Relaxed structures: Pmmn CuTe(001) on P21/m NbSe3(10-1)

13 cells of CuTe(001) on 3 of NbSe3(10-1), with [3-10] along [010]; the film is strained by +1.4% and −1.7% in the plane and −0.1% along its normal. The learned potential PET-MAD placed the film on the substrate, for up to three pairs of terminations. DFT then relaxed up to 6 Å on each side of the interface, with the rest of the substrate held and the rest of the film rigid, and the same atoms of each slab alone.

The interface (52 Cu, 36 Nb, 108 Se and 52 Te atoms), relaxed in r2SCAN+rVV10:
248
Lattice="-10.4883 0 0 -3.4961 -15.7132 0 0 0 44.8" pbc="T T F"
Se -9.617 -5.278 6.935
Se -6.121 -5.278 6.935
Se -2.625 -5.278 6.935
Se -11.364 -15.428 7.737
Se -7.868 -15.428 7.737
Se -4.372 -15.428 7.737
Se -11.359 -12.676 7.735
Se -7.863 -12.676 7.735
Se -4.367 -12.676 7.735
Se -7.869 -2.624 7.864
Se -4.373 -2.624 7.864
Se -0.876 -2.624 7.864
Se -11.363 -10.219 7.984
Se -7.866 -10.219 7.984
Se -4.37 -10.219 7.984
Se -9.616 -7.105 8.449
Se -6.12 -7.105 8.449
Se -2.624 -7.105 8.449
Nb -11.364 -5.155 8.926
Nb -7.868 -5.155 8.926
Nb -4.372 -5.155 8.926
Nb -9.615 -1.075 9.135
Nb -6.119 -1.075 9.135
Nb -2.623 -1.075 9.135
Nb -9.613 -11.581 9.421
Nb -6.117 -11.581 9.421
Nb -2.621 -11.581 9.421
Se -13.11 -14.158 10.335
Se -9.614 -14.158 10.335
Se -6.118 -14.158 10.335
Se -9.615 -3.785 10.339
Se -6.119 -3.785 10.339
Se -2.623 -3.785 10.339
Se -9.616 -9.102 10.616
Se -6.12 -9.102 10.616
Se -2.624 -9.102 10.616
Se -7.868 -1.011 11.121
Se -4.372 -1.011 11.121
Se -0.876 -1.011 11.121
Se -11.361 -11.672 11.406
Se -7.865 -11.672 11.406
Se -4.369 -11.672 11.406
Se -11.362 -6.352 11.407
Se -7.865 -6.352 11.407
Se -4.369 -6.352 11.407
Nb -11.362 -14.249 12.309
Nb -7.866 -14.249 12.309
Nb -4.37 -14.249 12.309
Nb -11.362 -9.058 12.603
Nb -7.866 -9.058 12.603
Nb -4.37 -9.058 12.603
Nb -9.614 -4.979 12.815
Nb -6.118 -4.979 12.815
Nb -2.622 -4.979 12.815
Se -7.866 -3.022 13.258
Se -4.37 -3.022 13.258
Se -0.874 -3.022 13.258
Se -13.11 -15.619 13.736
Se -9.614 -15.619 13.736
Se -6.118 -15.619 13.736
Se -9.614 -7.508 13.895
Se -6.118 -7.508 13.895
Se -2.622 -7.508 13.895
Se -13.11 -13.159 14.008
Se -9.614 -13.159 14.008
Se -6.118 -13.159 14.008
Se -9.614 -10.425 14.023
Se -6.118 -10.425 14.023
Se -2.622 -10.425 14.023
Se -11.362 -4.834 14.801
Se -7.866 -4.834 14.801
Se -4.37 -4.834 14.801
Se -9.614 -1.91 16.42
Se -6.118 -1.91 16.42
Se -2.622 -1.91 16.42
Se -11.362 -12.032 17.198
Se -7.866 -12.032 17.198
Se -4.37 -12.032 17.198
Se -11.362 -9.298 17.213
Se -7.866 -9.298 17.213
Se -4.37 -9.298 17.213
Se -11.362 -14.949 17.326
Se -7.866 -14.949 17.326
Se -4.37 -14.949 17.326
Se -11.362 -6.838 17.485
Se -7.866 -6.838 17.485
Se -4.37 -6.838 17.485
Se -9.614 -3.722 17.963
Se -6.118 -3.722 17.963
Se -2.622 -3.722 17.963
Nb -7.866 -1.765 18.407
Nb -4.37 -1.765 18.407
Nb -0.874 -1.765 18.407
Nb -13.11 -13.399 18.618
Nb -9.614 -13.399 18.618
Nb -6.118 -13.399 18.618
Nb -9.614 -8.208 18.912
Nb -6.118 -8.208 18.912
Nb -2.622 -8.208 18.912
Se -9.612 -10.792 19.821
Se -6.117 -10.79 19.822
Se -2.619 -10.791 19.82
Se -9.613 -0.384 19.818
Se -6.123 -0.383 19.817
Se -2.621 -0.383 19.814
Se -9.618 -5.731 20.096
Se -6.122 -5.729 20.103
Se -2.627 -5.727 20.099
Se -11.362 -13.355 20.614
Se -7.865 -13.356 20.613
Se -4.369 -13.343 20.601
Se -11.362 -8.299 20.897
Se -7.866 -8.299 20.9
Se -4.372 -8.296 20.898
Se -7.879 -2.966 20.876
Se -4.371 -2.951 20.883
Se -0.872 -2.962 20.874
Nb -11.356 -10.885 21.811
Nb -7.865 -10.886 21.811
Nb -4.367 -10.882 21.809
Nb -11.368 -5.668 22.082
Nb -7.876 -5.669 22.086
Nb -4.373 -5.661 22.086
Nb -9.623 -1.583 22.299
Nb -6.156 -1.596 22.283
Nb -2.588 -1.585 22.283
Se -4.372 -15.317 22.733
Se -7.876 -15.362 22.777
Se -11.372 -15.345 22.809
Se -9.609 -12.25 23.261
Se -13.105 -12.238 23.276
Se -6.112 -12.246 23.263
Se -9.626 -4.111 23.373
Se -6.129 -4.114 23.356
Se -2.61 -4.108 23.375
Se -9.611 -9.793 23.509
Se -6.117 -9.789 23.496
Se -2.616 -9.771 23.475
Se -9.627 -7.032 23.485
Se -6.125 -7.022 23.512
Se -2.633 -7.027 23.495
Se -4.377 -1.525 24.223
Se -7.876 -1.485 24.295
Se -0.872 -1.382 24.297
Te -10.658 -11.267 27.046
Te -12.262 -14.887 27.085
Te -4.72 -13.727 27.103
Te -7.72 -12.45 27.082
Te -3.103 -10.072 27.09
Te -6.075 -8.801 27.104
Te -9.016 -7.622 27.062
Te -1.445 -6.423 27.089
Te -4.43 -5.182 27.121
Te -7.401 -3.995 27.086
Te -10.308 -2.874 27.17
Te -5.837 -0.308 27.177
Te -2.804 -1.622 27.284
Cu -11.452 -13.063 28.736
Cu -3.91 -11.89 28.745
Cu -6.892 -10.637 28.735
Cu -9.85 -9.444 28.701
Cu -2.26 -8.252 28.73
Cu -8.234 -5.81 28.741
Cu -8.512 -14.223 28.813
Cu -5.253 -7.004 28.766
Cu -11.114 -4.669 28.82
Cu -6.654 -2.168 28.775
Cu -9.511 -1.005 28.768
Cu -5.483 -15.484 28.855
Cu -3.667 -3.429 28.873
Cu -10.799 -15.458 29.342
Cu -3.193 -14.301 29.293
Cu -6.211 -13.057 29.252
Cu -9.199 -11.827 29.268
Cu -12.113 -10.663 29.266
Cu -4.574 -9.45 29.251
Cu -7.578 -8.218 29.271
Cu -10.462 -7.062 29.297
Cu -2.927 -5.847 29.271
Cu -5.982 -4.586 29.293
Cu -4.371 -0.954 29.338
Cu -8.854 -3.421 29.364
Cu -1.274 -2.235 29.364
Te -12.915 -12.464 30.942
Te -5.405 -11.25 30.908
Te -8.379 -10.028 30.927
Te -11.288 -8.874 30.94
Te -3.758 -7.654 30.915
Te -6.742 -6.425 30.939
Te -7.019 -14.838 30.953
Te -10.005 -13.61 30.969
Te -9.655 -5.269 30.993
Te -2.129 -4.064 30.973
Te -5.161 -2.788 30.972
Te -8.082 -1.573 31
Te -0.496 -0.385 30.981
Te -12.247 -14.882 34.21
Te -4.717 -13.673 34.21
Te -7.676 -12.465 34.21
Te -10.634 -11.256 34.21
Te -3.104 -10.047 34.21
Te -6.062 -8.838 34.21
Te -9.02 -7.63 34.21
Te -1.49 -6.421 34.21
Te -4.448 -5.212 34.21
Te -7.407 -4.004 34.21
Te -10.365 -2.795 34.21
Te -2.835 -1.586 34.21
Te -5.793 -0.377 34.21
Cu -5.517 -15.489 35.868
Cu -8.475 -14.281 35.868
Cu -11.434 -13.072 35.868
Cu -3.903 -11.863 35.868
Cu -6.862 -10.655 35.868
Cu -9.82 -9.446 35.868
Cu -2.29 -8.237 35.868
Cu -5.248 -7.028 35.868
Cu -8.206 -5.82 35.868
Cu -11.165 -4.611 35.868
Cu -3.635 -3.402 35.868
Cu -6.593 -2.193 35.868
Cu -9.551 -0.985 35.868
Cu -10.766 -15.494 36.384
Cu -3.236 -14.286 36.384
Cu -6.194 -13.077 36.384
Cu -9.153 -11.868 36.384
Cu -12.111 -10.66 36.384
Cu -4.581 -9.451 36.384
Cu -7.539 -8.242 36.384
Cu -10.497 -7.034 36.384
Cu -2.967 -5.825 36.384
Cu -5.926 -4.616 36.384
Cu -8.884 -3.407 36.384
Cu -1.354 -2.199 36.384
Cu -4.312 -0.99 36.384
Te -7.003 -14.888 38.052
Te -9.961 -13.68 38.052
Te -12.919 -12.471 38.052
Te -5.389 -11.262 38.052
Te -8.347 -10.054 38.052
Te -11.306 -8.845 38.052
Te -3.776 -7.636 38.052
Te -6.734 -6.428 38.052
Te -9.692 -5.219 38.052
Te -2.162 -4.01 38.052
Te -5.12 -2.801 38.052
Te -8.079 -1.593 38.052
Te -0.548 -0.384 38.052

The strained slab of Pmmn CuTe(001) alone (52 Cu and 52 Te atoms), relaxed in r2SCAN+rVV10:
104
Lattice="-10.4883 0 0 -3.4961 -15.7132 0 0 0 24" pbc="T T F"
Te -12.236 -14.883 6.563
Te -4.705 -13.677 6.56
Te -7.663 -12.465 6.562
Te -10.622 -11.258 6.565
Te -3.093 -10.048 6.559
Te -6.05 -8.84 6.565
Te -9.008 -7.634 6.563
Te -1.479 -6.42 6.564
Te -4.436 -5.215 6.563
Te -7.394 -4.006 6.562
Te -10.353 -2.796 6.564
Te -2.823 -1.589 6.562
Te -5.781 -0.379 6.561
Cu -5.516 -15.488 8.221
Cu -8.466 -14.281 8.221
Cu -11.431 -13.069 8.224
Cu -3.904 -11.863 8.219
Cu -6.847 -10.655 8.224
Cu -9.822 -9.445 8.224
Cu -2.286 -8.233 8.221
Cu -5.241 -7.029 8.224
Cu -8.201 -5.819 8.222
Cu -11.157 -4.61 8.225
Cu -3.632 -3.4 8.222
Cu -6.59 -2.192 8.221
Cu -9.542 -0.985 8.223
Cu -10.753 -15.487 8.74
Cu -3.227 -14.279 8.739
Cu -6.183 -13.072 8.741
Cu -9.136 -11.863 8.738
Cu -12.115 -10.649 8.739
Cu -4.56 -9.447 8.742
Cu -7.534 -8.236 8.74
Cu -10.485 -7.028 8.741
Cu -2.96 -5.816 8.742
Cu -5.917 -4.609 8.741
Cu -8.869 -3.402 8.742
Cu -1.347 -2.191 8.74
Cu -4.304 -0.983 8.74
Te -6.991 -14.884 10.393
Te -9.949 -13.673 10.391
Te -12.908 -12.466 10.392
Te -5.377 -11.257 10.395
Te -8.335 -10.05 10.391
Te -11.296 -8.84 10.392
Te -3.764 -7.63 10.395
Te -6.722 -6.424 10.392
Te -9.68 -5.213 10.394
Te -2.151 -4.003 10.393
Te -5.109 -2.796 10.393
Te -8.067 -1.586 10.393
Te -0.537 -0.378 10.391
Te -12.233 -14.878 13.54
Te -4.703 -13.669 13.54
Te -7.661 -12.46 13.54
Te -10.619 -11.252 13.54
Te -3.09 -10.043 13.54
Te -6.048 -8.834 13.54
Te -9.006 -7.625 13.54
Te -1.476 -6.417 13.54
Te -4.434 -5.208 13.54
Te -7.392 -3.999 13.54
Te -10.351 -2.791 13.54
Te -2.82 -1.582 13.54
Te -5.779 -0.373 13.54
Cu -5.503 -15.485 15.197
Cu -8.461 -14.276 15.197
Cu -11.419 -13.068 15.197
Cu -3.889 -11.859 15.197
Cu -6.848 -10.65 15.197
Cu -9.806 -9.442 15.197
Cu -2.276 -8.233 15.197
Cu -5.234 -7.024 15.197
Cu -8.192 -5.816 15.197
Cu -11.15 -4.607 15.197
Cu -3.62 -3.398 15.197
Cu -6.578 -2.189 15.197
Cu -9.537 -0.981 15.197
Cu -10.752 -15.49 15.713
Cu -3.222 -14.282 15.713
Cu -6.18 -13.073 15.713
Cu -9.138 -11.864 15.713
Cu -12.097 -10.655 15.713
Cu -4.567 -9.447 15.713
Cu -7.525 -8.238 15.713
Cu -10.483 -7.029 15.713
Cu -2.953 -5.821 15.713
Cu -5.911 -4.612 15.713
Cu -8.869 -3.403 15.713
Cu -1.339 -2.194 15.713
Cu -4.298 -0.986 15.713
Te -6.988 -14.884 17.381
Te -9.947 -13.676 17.381
Te -12.905 -12.467 17.381
Te -5.375 -11.258 17.381
Te -8.333 -10.05 17.381
Te -11.291 -8.841 17.381
Te -3.761 -7.632 17.381
Te -6.72 -6.423 17.381
Te -9.678 -5.215 17.381
Te -2.148 -4.006 17.381
Te -5.106 -2.797 17.381
Te -8.064 -1.589 17.381
Te -0.534 -0.38 17.381
